Relaxed structures from a DFT study of the reaction AsH3(g) → AsH2* + H* (dissociative adsorption) at the two atoms of one dimer (bare Si and bare Si) on clean Si0.5Ge0.5(001)-2×1, strained to the lattice of Si (−2.0%)

They can include metastable forms and reference structures, such as a clean host or a free molecule. Learned potentials proposed many of the starting structures, and made any amorphous part.

A slab (Ge55H32Si57), relaxed in r2SCAN+rVV10 with the first 64 atoms held:
144
Lattice="15.3748 0 0 0 15.3748 0 0 0 22.5" pbc="T T F"
H 1.922 0.803 6.033
H 5.766 0.766 6
H 9.609 0.803 6.033
H 13.453 0.766 6
H 1.922 3.04 6.033
H 9.609 3.04 6.033
H 5.766 3.078 6
H 13.453 3.078 6
H 1.922 4.647 6.033
H 5.766 4.647 6.033
H 9.609 4.61 6
H 13.453 4.61 6
H 1.922 6.884 6.033
H 5.766 6.884 6.033
H 9.609 6.921 6
H 13.453 6.921 6
H 1.922 8.453 6
H 5.766 8.453 6
H 9.609 8.453 6
H 13.453 8.491 6.033
H 13.453 10.728 6.033
H 1.922 10.765 6
H 5.766 10.765 6
H 9.609 10.765 6
H 1.922 12.335 6.033
H 5.766 12.335 6.033
H 9.609 12.297 6
H 13.453 12.335 6.033
H 1.922 14.571 6.033
H 5.766 14.571 6.033
H 9.609 14.609 6
H 13.453 14.571 6.033
Si 1.922 1.922 7.018
Ge 5.766 1.922 7.018
Si 9.609 1.922 7.018
Ge 13.453 1.922 7.018
Si 1.922 5.766 7.018
Si 5.766 5.766 7.018
Ge 9.609 5.766 7.018
Ge 13.453 5.766 7.018
Ge 1.922 9.609 7.018
Ge 5.766 9.609 7.018
Ge 9.609 9.609 7.018
Si 13.453 9.609 7.018
Si 1.922 13.453 7.018
Si 5.766 13.453 7.018
Ge 9.609 13.453 7.018
Si 13.453 13.453 7.018
Si 0 1.922 8.424
Ge 3.844 1.922 8.424
Si 7.687 1.922 8.424
Ge 11.531 1.922 8.424
Ge 0 5.766 8.424
Si 3.844 5.766 8.424
Ge 7.687 5.766 8.424
Ge 11.531 5.766 8.424
Ge 0 9.609 8.424
Si 3.844 9.609 8.424
Si 7.687 9.609 8.424
Si 11.531 9.609 8.424
Ge 0 13.453 8.424
Ge 3.844 13.453 8.424
Si 7.687 13.453 8.424
Si 11.531 13.453 8.424
Si 7.666 0 9.789
Si 15.318 0.029 9.814
Ge 7.68 3.819 9.836
Si 11.613 3.844 9.825
Ge 15.336 3.815 9.844
Si 3.9 3.869 9.79
Ge 3.825 7.689 9.818
Ge 7.651 7.714 9.849
Ge 11.529 7.719 9.848
Si 15.342 7.685 9.824
Ge 3.884 11.501 9.837
Si 7.697 11.528 9.768
Si 11.564 11.532 9.775
Si 15.37 11.532 9.815
Ge 3.83 -0.001 9.87
Ge 11.548 15.343 9.86
Si 1.848 0.03 11.147
Ge 1.983 3.814 11.145
Si 1.866 7.718 11.142
Si 1.91 11.511 11.119
Si 9.624 11.538 11.071
Si 9.559 15.356 11.148
Ge 9.68 3.81 11.16
Si 9.584 7.737 11.185
Si 13.466 0.001 11.301
Ge 5.755 3.846 11.322
Si 13.449 3.822 11.31
Ge 5.724 7.699 11.346
Ge 13.467 7.706 11.319
Ge 5.843 11.517 11.3
Ge 13.471 11.541 11.272
Ge 5.785 15.366 11.312
Si 9.59 13.42 12.448
Si 1.923 1.896 12.527
Si 9.601 1.873 12.512
Ge 1.917 5.79 12.532
Ge 9.629 5.793 12.547
Si 1.906 9.629 12.471
Si 9.605 9.671 12.469
Ge 1.905 13.448 12.491
Si 13.44 1.914 12.689
Si 13.489 9.631 12.738
Si 13.494 13.475 12.706
Ge 5.719 1.916 12.81
Ge 13.486 5.738 12.783
Ge 5.756 5.768 12.828
Ge 5.766 9.619 12.836
Ge 5.789 13.436 12.807
Ge 0.039 1.854 14.044
Si 0.098 9.534 14.005
Si 3.676 9.703 14.039
Ge 11.463 9.707 14.02
Ge 11.466 13.297 13.98
Ge 7.792 1.783 14.103
Si 3.69 1.999 14.084
Ge 11.466 2.046 14.055
Si 0.097 5.901 14.118
Si 7.84 9.543 14.063
Si 3.742 13.278 14.075
Si 7.841 13.539 14.056
Si 0.048 13.559 14.066
Ge 3.753 5.64 14.219
Ge 11.491 5.642 14.201
Ge 7.782 5.93 14.184
Si 0.954 3.878 14.847
Si 2.792 7.7 14.821
Si 10.542 7.694 14.83
Si 8.727 11.542 14.815
Si 0.948 11.553 14.778
Ge 2.856 15.311 14.883
Ge 10.549 15.342 14.86
Ge 8.722 3.847 14.985
Si 0.565 7.755 15.522
Si 8.341 7.806 15.606
Si 8.266 15.299 15.601
Si 11.028 3.793 15.683
Ge 3.219 11.489 15.661
Ge 11.008 11.523 15.697
Ge 0.474 15.359 15.69
Ge 3.211 3.745 15.752

A slab (Ge55H32Si57), relaxed in r2SCAN+rVV10 with the first 64 atoms held:
144
Lattice="15.3748 0 0 0 15.3748 0 0 0 22.5" pbc="T T F"
H 1.922 0.803 6.033
H 5.766 0.766 6
H 9.609 0.803 6.033
H 13.453 0.766 6
H 1.922 3.04 6.033
H 9.609 3.04 6.033
H 5.766 3.078 6
H 13.453 3.078 6
H 1.922 4.647 6.033
H 5.766 4.647 6.033
H 9.609 4.61 6
H 13.453 4.61 6
H 1.922 6.884 6.033
H 5.766 6.884 6.033
H 9.609 6.921 6
H 13.453 6.921 6
H 1.922 8.453 6
H 5.766 8.453 6
H 9.609 8.453 6
H 13.453 8.491 6.033
H 13.453 10.728 6.033
H 1.922 10.765 6
H 5.766 10.765 6
H 9.609 10.765 6
H 1.922 12.335 6.033
H 5.766 12.335 6.033
H 9.609 12.297 6
H 13.453 12.335 6.033
H 1.922 14.571 6.033
H 5.766 14.571 6.033
H 9.609 14.609 6
H 13.453 14.571 6.033
Si 1.922 1.922 7.018
Ge 5.766 1.922 7.018
Si 9.609 1.922 7.018
Ge 13.453 1.922 7.018
Si 1.922 5.766 7.018
Si 5.766 5.766 7.018
Ge 9.609 5.766 7.018
Ge 13.453 5.766 7.018
Ge 1.922 9.609 7.018
Ge 5.766 9.609 7.018
Ge 9.609 9.609 7.018
Si 13.453 9.609 7.018
Si 1.922 13.453 7.018
Si 5.766 13.453 7.018
Ge 9.609 13.453 7.018
Si 13.453 13.453 7.018
Si 0 1.922 8.424
Ge 3.844 1.922 8.424
Si 7.687 1.922 8.424
Ge 11.531 1.922 8.424
Ge 0 5.766 8.424
Si 3.844 5.766 8.424
Ge 7.687 5.766 8.424
Ge 11.531 5.766 8.424
Ge 0 9.609 8.424
Si 3.844 9.609 8.424
Si 7.687 9.609 8.424
Si 11.531 9.609 8.424
Ge 0 13.453 8.424
Ge 3.844 13.453 8.424
Si 7.687 13.453 8.424
Si 11.531 13.453 8.424
Si 7.691 0.002 9.776
Si 15.346 0.028 9.804
Ge 7.62 3.817 9.837
Si 11.559 3.842 9.829
Ge 15.286 3.814 9.84
Si 3.849 3.869 9.788
Si 0.019 7.688 9.82
Ge 3.887 7.69 9.817
Ge 3.841 11.501 9.839
Si 7.666 11.53 9.785
Si 11.527 11.531 9.773
Si 15.334 11.531 9.823
Ge 3.873 0 9.868
Ge 7.714 7.713 9.85
Ge 11.588 7.716 9.85
Ge 11.58 15.344 9.862
Si 1.886 0.031 11.121
Ge 1.921 3.813 11.143
Si 1.932 7.722 11.128
Si 1.867 11.509 11.134
Si 9.597 11.533 11.089
Si 9.583 15.362 11.134
Ge 9.608 3.794 11.16
Si 9.658 7.717 11.193
Si 13.514 -0.001 11.3
Ge 5.685 3.848 11.327
Si 13.392 3.82 11.307
Ge 5.799 7.703 11.349
Ge 13.54 7.704 11.325
Ge 5.784 11.522 11.31
Ge 13.416 11.538 11.275
Ge 5.836 15.37 11.312
Si 9.573 13.441 12.444
Si 1.923 1.885 12.511
Si 9.587 1.859 12.519
Ge 1.924 5.797 12.512
Si 1.908 9.616 12.481
Si 9.601 9.65 12.48
Ge 1.898 13.469 12.477
Ge 9.636 5.767 12.555
Si 13.434 1.912 12.684
Si 13.496 9.631 12.747
Si 13.481 13.472 12.71
Ge 5.713 1.914 12.808
Ge 13.51 5.73 12.784
Ge 5.786 5.774 12.83
Ge 5.777 9.621 12.849
Ge 5.775 13.446 12.815
Ge 11.456 1.836 14.034
Ge 0.041 2.048 14.028
Ge 11.472 9.49 14.035
Si 0.103 9.712 14.02
Si 0.048 13.286 14.039
Ge 11.446 13.621 13.98
Si 3.677 1.77 14.073
Ge 7.771 2.001 14.134
Si 0.126 5.645 14.119
Si 3.684 9.508 14.053
Si 7.851 9.739 14.078
Si 7.834 13.314 14.053
Si 3.72 13.611 14.077
Ge 7.796 5.662 14.221
Ge 3.756 5.937 14.173
Ge 11.512 5.886 14.185
Si 0.966 7.699 14.807
Si 8.74 7.729 14.85
Ge 2.809 11.564 14.846
Si 8.707 15.327 14.819
Ge 2.82 3.833 14.909
Si 10.571 3.854 14.867
Ge 10.546 11.558 14.855
Ge 0.907 15.326 14.9
Si 0.509 11.502 15.533
Si 0.522 3.842 15.605
Si 10.947 7.745 15.622
Si 3.165 7.791 15.605
Si 8.258 11.54 15.588
Ge 10.982 0.006 15.698
Ge 3.284 15.372 15.72
Ge 8.321 3.795 15.815

A slab (Ge55H32Si57), relaxed in r2SCAN+rVV10 with the first 64 atoms held:
144
Lattice="15.3748 0 0 0 15.3748 0 0 0 27.5" pbc="T T F"
H 1.922 0.803 6.033
H 5.766 0.766 6
H 9.609 0.803 6.033
H 13.453 0.766 6
H 1.922 3.04 6.033
H 9.609 3.04 6.033
H 5.766 3.078 6
H 13.453 3.078 6
H 1.922 4.647 6.033
H 5.766 4.647 6.033
H 9.609 4.61 6
H 13.453 4.61 6
H 1.922 6.884 6.033
H 5.766 6.884 6.033
H 9.609 6.921 6
H 13.453 6.921 6
H 1.922 8.453 6
H 5.766 8.453 6
H 9.609 8.453 6
H 13.453 8.491 6.033
H 13.453 10.728 6.033
H 1.922 10.765 6
H 5.766 10.765 6
H 9.609 10.765 6
H 1.922 12.335 6.033
H 5.766 12.335 6.033
H 9.609 12.297 6
H 13.453 12.335 6.033
H 1.922 14.571 6.033
H 5.766 14.571 6.033
H 9.609 14.609 6
H 13.453 14.571 6.033
Si 1.922 1.922 7.018
Ge 5.766 1.922 7.018
Si 9.609 1.922 7.018
Ge 13.453 1.922 7.018
Si 1.922 5.766 7.018
Si 5.766 5.766 7.018
Ge 9.609 5.766 7.018
Ge 13.453 5.766 7.018
Ge 1.922 9.609 7.018
Ge 5.766 9.609 7.018
Ge 9.609 9.609 7.018
Si 13.453 9.609 7.018
Si 1.922 13.453 7.018
Si 5.766 13.453 7.018
Ge 9.609 13.453 7.018
Si 13.453 13.453 7.018
Si 0 1.922 8.424
Ge 3.844 1.922 8.424
Si 7.687 1.922 8.424
Ge 11.531 1.922 8.424
Ge 0 5.766 8.424
Si 3.844 5.766 8.424
Ge 7.687 5.766 8.424
Ge 11.531 5.766 8.424
Ge 0 9.609 8.424
Si 3.844 9.609 8.424
Si 7.687 9.609 8.424
Si 11.531 9.609 8.424
Ge 0 13.453 8.424
Ge 3.844 13.453 8.424
Si 7.687 13.453 8.424
Si 11.531 13.453 8.424
Si 7.666 0 9.789
Si 15.318 0.028 9.814
Ge 7.679 3.819 9.837
Si 11.613 3.845 9.825
Ge 15.336 3.815 9.844
Si 3.9 3.869 9.79
Ge 3.825 7.688 9.818
Ge 7.651 7.713 9.849
Ge 11.529 7.718 9.848
Si 15.341 7.685 9.824
Ge 3.884 11.502 9.837
Si 7.697 11.529 9.768
Si 11.563 11.532 9.775
Si 15.37 11.533 9.815
Ge 11.548 15.343 9.86
Ge 3.831 15.373 9.87
Si 1.848 0.029 11.147
Ge 1.983 3.814 11.145
Si 1.866 7.717 11.141
Si 1.91 11.511 11.119
Si 9.624 11.539 11.071
Si 9.559 15.356 11.148
Ge 9.68 3.811 11.16
Si 9.583 7.737 11.185
Si 13.466 0.002 11.301
Ge 5.754 3.845 11.322
Si 13.449 3.823 11.31
Ge 5.724 7.699 11.347
Ge 13.467 7.706 11.319
Ge 5.843 11.517 11.301
Ge 13.471 11.542 11.272
Ge 5.785 15.365 11.312
Si 1.923 1.896 12.524
Si 9.602 1.873 12.51
Ge 1.915 5.789 12.534
Ge 9.63 5.794 12.548
Si 1.905 9.628 12.468
Si 9.605 9.672 12.468
Ge 1.906 13.448 12.493
Si 9.59 13.42 12.45
Si 13.44 1.915 12.689
Si 13.489 9.631 12.737
Si 13.494 13.476 12.707
Ge 5.718 1.915 12.809
Ge 13.486 5.738 12.784
Ge 5.754 5.768 12.829
Ge 5.765 9.619 12.836
Ge 5.789 13.435 12.808
Ge 0.04 1.862 14.042
Si 0.099 9.54 14.002
Si 3.674 9.699 14.036
Ge 11.463 9.704 14.017
Ge 11.467 13.294 13.982
Ge 7.792 1.785 14.101
Si 3.688 1.994 14.082
Ge 11.466 2.043 14.053
Si 0.095 5.907 14.123
Si 7.841 9.547 14.062
Si 3.744 13.272 14.079
Si 7.84 13.542 14.058
Si 0.047 13.565 14.069
Ge 3.752 5.634 14.223
Ge 11.492 5.638 14.202
Ge 7.781 5.933 14.185
Si 2.789 7.695 14.819
Si 10.545 7.691 14.83
Si 8.728 11.545 14.816
Si 0.946 11.559 14.778
Si 0.952 3.885 14.851
Ge 2.854 15.306 14.882
Ge 10.549 15.339 14.86
Ge 8.723 3.85 14.982
Si 0.563 7.762 15.525
Si 8.343 7.809 15.605
Si 8.266 15.303 15.6
Si 11.028 3.788 15.682
Ge 3.217 11.482 15.662
Ge 11.01 11.518 15.698
Ge 0.474 15.366 15.69
Ge 3.21 3.738 15.753

A slab (AsGe55H35Si57), relaxed in r2SCAN+rVV10 with the first 64 atoms held:
148
Lattice="15.3748 0 0 0 15.3748 0 0 0 27.5" pbc="T T F"
H 1.922 0.803 6.033
H 5.766 0.766 6
H 9.609 0.803 6.033
H 13.453 0.766 6
H 1.922 3.04 6.033
H 9.609 3.04 6.033
H 5.766 3.078 6
H 13.453 3.078 6
H 1.922 4.647 6.033
H 5.766 4.647 6.033
H 9.609 4.61 6
H 13.453 4.61 6
H 1.922 6.884 6.033
H 5.766 6.884 6.033
H 9.609 6.921 6
H 13.453 6.921 6
H 1.922 8.453 6
H 5.766 8.453 6
H 9.609 8.453 6
H 13.453 8.491 6.033
H 13.453 10.728 6.033
H 1.922 10.765 6
H 5.766 10.765 6
H 9.609 10.765 6
H 1.922 12.335 6.033
H 5.766 12.335 6.033
H 9.609 12.297 6
H 13.453 12.335 6.033
H 1.922 14.571 6.033
H 5.766 14.571 6.033
H 9.609 14.609 6
H 13.453 14.571 6.033
Si 1.922 1.922 7.018
Ge 5.766 1.922 7.018
Si 9.609 1.922 7.018
Ge 13.453 1.922 7.018
Si 1.922 5.766 7.018
Si 5.766 5.766 7.018
Ge 9.609 5.766 7.018
Ge 13.453 5.766 7.018
Ge 1.922 9.609 7.018
Ge 5.766 9.609 7.018
Ge 9.609 9.609 7.018
Si 13.453 9.609 7.018
Si 1.922 13.453 7.018
Si 5.766 13.453 7.018
Ge 9.609 13.453 7.018
Si 13.453 13.453 7.018
Si 0 1.922 8.424
Ge 3.844 1.922 8.424
Si 7.687 1.922 8.424
Ge 11.531 1.922 8.424
Ge 0 5.766 8.424
Si 3.844 5.766 8.424
Ge 7.687 5.766 8.424
Ge 11.531 5.766 8.424
Ge 0 9.609 8.424
Si 3.844 9.609 8.424
Si 7.687 9.609 8.424
Si 11.531 9.609 8.424
Ge 0 13.453 8.424
Ge 3.844 13.453 8.424
Si 7.687 13.453 8.424
Si 11.531 13.453 8.424
Si 7.672 0 9.79
Si 15.316 0.028 9.816
Ge 7.682 3.819 9.837
Si 11.609 3.844 9.827
Ge 15.333 3.815 9.846
Si 3.899 3.869 9.79
Ge 3.826 7.689 9.819
Ge 7.657 7.714 9.85
Ge 11.533 7.715 9.844
Si 15.34 7.686 9.826
Ge 3.883 11.501 9.837
Si 7.696 11.529 9.766
Si 11.563 11.532 9.773
Si 15.364 11.532 9.816
Ge 3.832 -0.001 9.871
Ge 11.552 15.346 9.855
Si 1.848 0.03 11.147
Ge 1.982 3.814 11.144
Si 1.865 7.719 11.142
Si 1.907 11.511 11.115
Si 9.624 11.538 11.065
Si 9.569 15.357 11.147
Ge 9.678 3.81 11.168
Si 9.594 7.734 11.183
Si 13.462 -0.001 11.304
Ge 5.755 3.845 11.32
Si 13.444 3.822 11.312
Ge 5.727 7.7 11.345
Ge 13.465 7.71 11.322
Ge 5.841 11.517 11.298
Ge 13.466 11.542 11.275
Ge 5.788 15.366 11.311
Si 9.589 13.424 12.433
Si 1.921 1.896 12.526
Si 9.6 1.87 12.517
Ge 1.914 5.789 12.533
Si 1.9 9.632 12.468
Si 9.599 9.667 12.453
Ge 1.901 13.446 12.49
Ge 9.626 5.795 12.553
Si 13.432 1.914 12.692
Si 13.468 9.634 12.744
Si 13.474 13.474 12.714
Ge 5.72 1.916 12.808
Ge 13.477 5.739 12.786
Ge 5.756 5.768 12.825
Ge 5.773 9.618 12.835
Ge 5.797 13.436 12.805
Ge 0.035 1.857 14.041
Si 0.088 9.535 14.001
Si 7.867 9.555 14.026
Si 3.678 9.697 14.027
Ge 11.437 9.723 14.023
Ge 11.443 13.279 13.987
Si 7.869 13.525 14.016
Ge 7.787 1.783 14.108
Si 3.69 2 14.081
Ge 11.461 2.042 14.066
Si 0.091 5.899 14.117
Si 3.747 13.285 14.065
Si 0.039 13.564 14.064
Ge 3.754 5.638 14.218
Ge 11.484 5.645 14.21
Ge 7.776 5.927 14.19
Si 0.952 3.88 14.848
Si 2.791 7.697 14.817
Si 10.534 7.7 14.825
Si 0.928 11.555 14.781
Ge 2.855 15.314 14.88
Ge 10.541 15.335 14.857
Ge 8.719 3.846 14.992
Si 8.569 11.543 15.047
Si 0.565 7.757 15.515
Si 8.33 7.82 15.585
Ge 3.207 11.489 15.636
Si 8.255 15.28 15.576
Ge 3.21 3.744 15.75
Si 11.023 3.793 15.687
Ge 10.984 11.521 15.727
Ge 0.474 15.362 15.687
H 5.763 11.589 16.888
As 7.263 11.54 17.076
H 7.41 10.339 17.959
H 7.482 12.654 18.052

A slab (AsGe55H35Si57), relaxed in r2SCAN+rVV10 with the first 64 atoms held:
148
Lattice="15.3748 0 0 0 15.3748 0 0 0 27.5" pbc="T T F"
H 1.922 0.803 6.033
H 5.766 0.766 6
H 9.609 0.803 6.033
H 13.453 0.766 6
H 1.922 3.04 6.033
H 9.609 3.04 6.033
H 5.766 3.078 6
H 13.453 3.078 6
H 1.922 4.647 6.033
H 5.766 4.647 6.033
H 9.609 4.61 6
H 13.453 4.61 6
H 1.922 6.884 6.033
H 5.766 6.884 6.033
H 9.609 6.921 6
H 13.453 6.921 6
H 1.922 8.453 6
H 5.766 8.453 6
H 9.609 8.453 6
H 13.453 8.491 6.033
H 13.453 10.728 6.033
H 1.922 10.765 6
H 5.766 10.765 6
H 9.609 10.765 6
H 1.922 12.335 6.033
H 5.766 12.335 6.033
H 9.609 12.297 6
H 13.453 12.335 6.033
H 1.922 14.571 6.033
H 5.766 14.571 6.033
H 9.609 14.609 6
H 13.453 14.571 6.033
Si 1.922 1.922 7.018
Ge 5.766 1.922 7.018
Si 9.609 1.922 7.018
Ge 13.453 1.922 7.018
Si 1.922 5.766 7.018
Si 5.766 5.766 7.018
Ge 9.609 5.766 7.018
Ge 13.453 5.766 7.018
Ge 1.922 9.609 7.018
Ge 5.766 9.609 7.018
Ge 9.609 9.609 7.018
Si 13.453 9.609 7.018
Si 1.922 13.453 7.018
Si 5.766 13.453 7.018
Ge 9.609 13.453 7.018
Si 13.453 13.453 7.018
Si 0 1.922 8.424
Ge 3.844 1.922 8.424
Si 7.687 1.922 8.424
Ge 11.531 1.922 8.424
Ge 0 5.766 8.424
Si 3.844 5.766 8.424
Ge 7.687 5.766 8.424
Ge 11.531 5.766 8.424
Ge 0 9.609 8.424
Si 3.844 9.609 8.424
Si 7.687 9.609 8.424
Si 11.531 9.609 8.424
Ge 0 13.453 8.424
Ge 3.844 13.453 8.424
Si 7.687 13.453 8.424
Si 11.531 13.453 8.424
Si 7.67 0 9.79
Si 15.316 0.029 9.816
Ge 7.68 3.819 9.835
Si 11.612 3.844 9.822
Ge 15.332 3.815 9.845
Si 3.897 3.868 9.787
Ge 3.826 7.689 9.818
Ge 11.534 7.721 9.845
Si 15.34 7.685 9.826
Ge 3.884 11.501 9.838
Si 7.699 11.528 9.77
Si 11.56 11.532 9.778
Si 15.367 11.532 9.816
Ge 7.658 7.714 9.851
Ge 11.55 15.341 9.858
Ge 3.83 15.373 9.87
Si 1.847 0.028 11.147
Ge 1.98 3.813 11.142
Si 1.866 7.717 11.141
Si 1.909 11.51 11.117
Si 9.622 11.539 11.08
Ge 9.681 3.816 11.155
Si 9.596 7.741 11.186
Si 9.566 15.358 11.151
Si 13.463 0.004 11.304
Ge 5.751 3.844 11.315
Si 13.444 3.822 11.311
Ge 5.726 7.699 11.343
Ge 13.466 7.705 11.322
Ge 5.843 11.515 11.3
Ge 13.468 11.542 11.275
Ge 5.786 15.363 11.31
Si 1.919 1.897 12.524
Si 9.603 1.876 12.502
Ge 1.91 5.786 12.533
Ge 9.626 5.801 12.533
Si 1.903 9.628 12.468
Si 9.604 9.671 12.478
Ge 1.903 13.447 12.493
Si 9.589 13.424 12.454
Si 13.422 1.917 12.694
Si 13.481 9.631 12.74
Si 13.487 13.477 12.709
Ge 5.718 1.914 12.802
Ge 13.465 5.736 12.788
Ge 5.755 5.765 12.818
Ge 5.768 9.617 12.836
Ge 5.79 13.433 12.807
Ge 0.032 1.856 14.038
Si 0.094 9.538 14.001
Si 3.675 9.703 14.034
Ge 11.46 9.707 14.033
Ge 11.461 13.305 13.99
Ge 7.806 1.78 14.062
Si 3.69 1.993 14.077
Ge 11.45 2.071 14.064
Si 0.085 5.904 14.116
Ge 7.804 5.908 14.13
Si 7.836 9.531 14.074
Si 3.744 13.274 14.075
Si 7.839 13.531 14.061
Si 0.042 13.561 14.068
Ge 3.754 5.642 14.212
Ge 11.466 5.622 14.202
Si 0.938 3.881 14.849
Si 2.791 7.7 14.816
Si 10.539 7.687 14.824
Si 8.725 11.533 14.822
Si 0.944 11.556 14.777
Ge 2.855 15.307 14.88
Ge 10.545 15.356 14.855
Ge 8.615 3.829 15.14
Si 0.565 7.758 15.517
Si 8.334 7.771 15.59
Si 8.259 15.309 15.582
Ge 3.2 3.743 15.734
Si 11.021 3.795 15.732
Ge 3.215 11.486 15.659
Ge 11.005 11.527 15.701
Ge 0.474 15.364 15.687
H 5.845 3.721 17.178
As 7.346 3.765 17.321
H 7.562 2.627 18.273
H 7.491 4.925 18.262

A slab (AsGe55H35Si57), relaxed in r2SCAN+rVV10 with the first 64 atoms held:
148
Lattice="15.3748 0 0 0 15.3748 0 0 0 27.5" pbc="T T F"
H 1.922 0.803 6.033
H 5.766 0.766 6
H 9.609 0.803 6.033
H 13.453 0.766 6
H 1.922 3.04 6.033
H 9.609 3.04 6.033
H 5.766 3.078 6
H 13.453 3.078 6
H 1.922 4.647 6.033
H 5.766 4.647 6.033
H 9.609 4.61 6
H 13.453 4.61 6
H 1.922 6.884 6.033
H 5.766 6.884 6.033
H 9.609 6.921 6
H 13.453 6.921 6
H 1.922 8.453 6
H 5.766 8.453 6
H 9.609 8.453 6
H 13.453 8.491 6.033
H 13.453 10.728 6.033
H 1.922 10.765 6
H 5.766 10.765 6
H 9.609 10.765 6
H 1.922 12.335 6.033
H 5.766 12.335 6.033
H 9.609 12.297 6
H 13.453 12.335 6.033
H 1.922 14.571 6.033
H 5.766 14.571 6.033
H 9.609 14.609 6
H 13.453 14.571 6.033
Si 1.922 1.922 7.018
Ge 5.766 1.922 7.018
Si 9.609 1.922 7.018
Ge 13.453 1.922 7.018
Si 1.922 5.766 7.018
Si 5.766 5.766 7.018
Ge 9.609 5.766 7.018
Ge 13.453 5.766 7.018
Ge 1.922 9.609 7.018
Ge 5.766 9.609 7.018
Ge 9.609 9.609 7.018
Si 13.453 9.609 7.018
Si 1.922 13.453 7.018
Si 5.766 13.453 7.018
Ge 9.609 13.453 7.018
Si 13.453 13.453 7.018
Si 0 1.922 8.424
Ge 3.844 1.922 8.424
Si 7.687 1.922 8.424
Ge 11.531 1.922 8.424
Ge 0 5.766 8.424
Si 3.844 5.766 8.424
Ge 7.687 5.766 8.424
Ge 11.531 5.766 8.424
Ge 0 9.609 8.424
Si 3.844 9.609 8.424
Si 7.687 9.609 8.424
Si 11.531 9.609 8.424
Ge 0 13.453 8.424
Ge 3.844 13.453 8.424
Si 7.687 13.453 8.424
Si 11.531 13.453 8.424
Si 7.67 0 9.79
Si 15.315 0.028 9.816
Ge 7.68 3.819 9.835
Si 11.613 3.845 9.822
Ge 15.332 3.815 9.844
Si 3.897 3.869 9.788
Ge 3.826 7.688 9.818
Ge 11.533 7.721 9.845
Si 15.34 7.684 9.825
Ge 3.884 11.502 9.838
Si 7.699 11.528 9.77
Si 11.56 11.533 9.778
Si 15.366 11.533 9.816
Ge 7.658 7.713 9.851
Ge 11.55 15.341 9.857
Ge 3.83 15.372 9.87
Si 1.847 0.025 11.147
Ge 1.98 3.812 11.142
Si 1.866 7.713 11.141
Si 1.909 11.509 11.117
Si 9.622 11.539 11.08
Ge 9.681 3.816 11.155
Si 9.595 7.741 11.186
Si 9.567 15.357 11.151
Si 13.462 0.005 11.304
Ge 5.75 3.843 11.316
Si 13.445 3.824 11.31
Ge 5.726 7.697 11.344
Ge 13.466 7.707 11.322
Ge 5.844 11.515 11.301
Ge 13.468 11.544 11.275
Ge 5.786 15.362 11.31
Si 1.919 1.894 12.521
Si 9.603 1.877 12.501
Ge 1.909 5.784 12.538
Ge 9.625 5.801 12.533
Si 1.903 9.625 12.465
Si 9.604 9.671 12.479
Ge 1.903 13.444 12.495
Si 9.588 13.424 12.455
Si 13.422 1.919 12.692
Si 13.482 9.634 12.739
Si 13.487 13.479 12.71
Ge 5.718 1.913 12.802
Ge 13.465 5.738 12.787
Ge 5.755 5.764 12.82
Ge 5.768 9.615 12.836
Ge 5.791 13.432 12.808
Ge 0.034 1.866 14.033
Si 0.096 9.549 13.997
Si 3.674 9.695 14.03
Ge 11.461 9.708 14.032
Ge 11.461 13.304 13.99
Ge 7.807 1.782 14.06
Si 3.688 1.984 14.073
Ge 11.45 2.072 14.062
Si 0.081 5.916 14.122
Ge 7.804 5.909 14.132
Si 7.837 9.532 14.074
Si 3.745 13.268 14.078
Si 7.838 13.532 14.064
Si 0.04 13.571 14.071
Ge 3.756 5.636 14.218
Ge 11.466 5.621 14.2
Si 0.936 3.892 14.849
Si 2.789 7.694 14.816
Si 10.542 7.687 14.823
Si 8.724 11.533 14.824
Si 0.945 11.567 14.777
Ge 2.852 15.3 14.881
Ge 10.546 15.356 14.853
Ge 8.615 3.828 15.143
Si 0.563 7.77 15.52
Si 8.337 7.773 15.59
Si 8.26 15.314 15.582
Ge 0.472 0 15.686
Ge 3.198 3.734 15.733
Si 11.022 3.795 15.73
Ge 3.217 11.478 15.658
Ge 11.005 11.526 15.701
H 5.854 3.593 17.19
As 7.343 3.781 17.322
H 7.372 5.025 18.161
H 7.661 2.752 18.367
